Relaxed surfaces of HoB (Cmcm)

Miller indices refer to the conventional cell with roughly a = 3.5 Å, b = 12.8 Å, c = 3.2 Å. A slab's termination, or an adsorbate's site, needn't be the most stable one. Unless it was free, the lattice is the bulk crystal's, which may come from another functional.

A (010) slab (4 B and 4 Ho atoms), relaxed in RPBE:
8
Lattice="3.1617 0 0 0 3.5089 0 0 0 24.8483" pbc="T T F"
Ho 0.79 0 7.577
B 2.371 1.754 8.829
B 0.79 1.754 9.469
Ho 2.371 0 10.777
Ho 0.79 1.754 14.071
B 2.371 0 15.38
B 0.79 0 16.019
Ho 2.371 1.754 17.272

A (010) slab with N added as an adsorbate (16 B, 16 Ho and 1 N atoms), relaxed in RPBE with the first 16 atoms held:
33
Lattice="0 7.0177 0 -6.3234 -3.5089 0 0 0 24.8483" pbc="T T F"
Ho -5.533 0 6.327
Ho -2.371 0 6.327
Ho -5.533 3.509 6.327
Ho -2.371 3.509 6.327
B -3.952 -1.754 7.579
B -3.952 1.754 7.579
B -0.79 1.754 7.579
B -0.79 5.263 7.579
B -5.533 -1.754 8.219
B -5.533 1.754 8.219
B -2.371 1.754 8.219
B -2.371 5.263 8.219
Ho -3.952 0 9.527
Ho -0.79 0 9.527
Ho -3.952 3.509 9.527
Ho -0.79 3.509 9.527
Ho -5.52 -1.744 12.844
Ho -5.52 1.744 12.844
Ho -2.358 1.754 12.826
Ho -2.358 5.263 12.826
B -0.794 0 14.104
B -3.921 3.509 14.104
B -3.941 0 14.158
B -0.774 3.509 14.158
B -5.519 0 14.837
B -2.353 0 14.777
B -2.361 3.509 14.777
B -5.519 3.509 14.87
Ho -3.95 -1.794 16.069
Ho -0.764 1.715 16.069
Ho -3.95 1.794 16.069
Ho -0.764 5.303 16.069
N -5.519 3.509 16.439

A (010) slab with C added as an adsorbate (16 B, 1 C and 16 Ho atoms), relaxed in RPBE with the first 16 atoms held:
33
Lattice="0 7.0177 0 -6.3234 -3.5089 0 0 0 24.8483" pbc="T T F"
Ho -5.533 0 6.327
Ho -2.371 0 6.327
Ho -5.533 3.509 6.327
Ho -2.371 3.509 6.327
B -3.952 -1.754 7.579
B -3.952 1.754 7.579
B -0.79 1.754 7.579
B -0.79 5.263 7.579
B -5.533 -1.754 8.219
B -5.533 1.754 8.219
B -2.371 1.754 8.219
B -2.371 5.263 8.219
Ho -3.952 0 9.527
Ho -0.79 0 9.527
Ho -3.952 3.509 9.527
Ho -0.79 3.509 9.527
Ho -5.533 -1.754 12.812
Ho -5.533 1.754 12.812
Ho -2.371 1.758 12.821
Ho -2.371 5.26 12.821
B -3.976 0 14.067
B -0.767 0 14.067
B -3.945 3.509 14.14
B -0.797 3.509 14.14
B -5.532 0 14.737
B -5.534 3.509 14.737
B -2.371 0 14.832
B -2.371 3.509 14.814
Ho -3.954 -1.719 16.07
Ho -3.954 1.719 16.07
Ho -0.788 1.719 16.07
Ho -0.788 5.299 16.07
C -2.371 0 16.445

A (010) slab with O added as an adsorbate (16 B, 16 Ho and 1 O atoms), relaxed in RPBE with the first 16 atoms held:
33
Lattice="0 7.0177 0 -6.3234 -3.5089 0 0 0 24.8483" pbc="T T F"
Ho -5.533 0 6.327
Ho -2.371 0 6.327
Ho -5.533 3.509 6.327
Ho -2.371 3.509 6.327
B -3.952 -1.754 7.579
B -3.952 1.754 7.579
B -0.79 1.754 7.579
B -0.79 5.263 7.579
B -5.533 -1.754 8.219
B -5.533 1.754 8.219
B -2.371 1.754 8.219
B -2.371 5.263 8.219
Ho -3.952 0 9.527
Ho -0.79 0 9.527
Ho -3.952 3.509 9.527
Ho -0.79 3.509 9.527
Ho -5.533 -1.807 12.841
Ho -5.533 1.807 12.841
Ho -2.371 1.754 12.885
Ho -2.371 5.263 12.885
B -3.94 0 14.145
B -0.803 3.509 14.145
B -0.79 0 14.215
B -3.952 3.509 14.215
B -5.533 0 14.583
B -2.377 0 14.842
B -2.366 3.509 14.842
B -5.533 3.509 14.883
Ho -4.004 -1.676 16.111
Ho -4.004 1.676 16.111
Ho -0.739 1.833 16.111
Ho -0.739 5.185 16.111
O -5.533 0 16.913

A (010) slab (4 B and 4 Ho atoms), relaxed in r2SCAN+rVV10:
8
Lattice="3.1618 0 0 0 3.5068 0 0 0 24.9075" pbc="T T F"
Ho 0.79 0 7.715
B 2.371 1.753 8.924
B 0.79 1.753 9.574
Ho 2.371 0 10.852
Ho 0.79 1.753 14.056
B 2.371 0 15.334
B 0.79 0 15.983
Ho 2.371 1.753 17.192
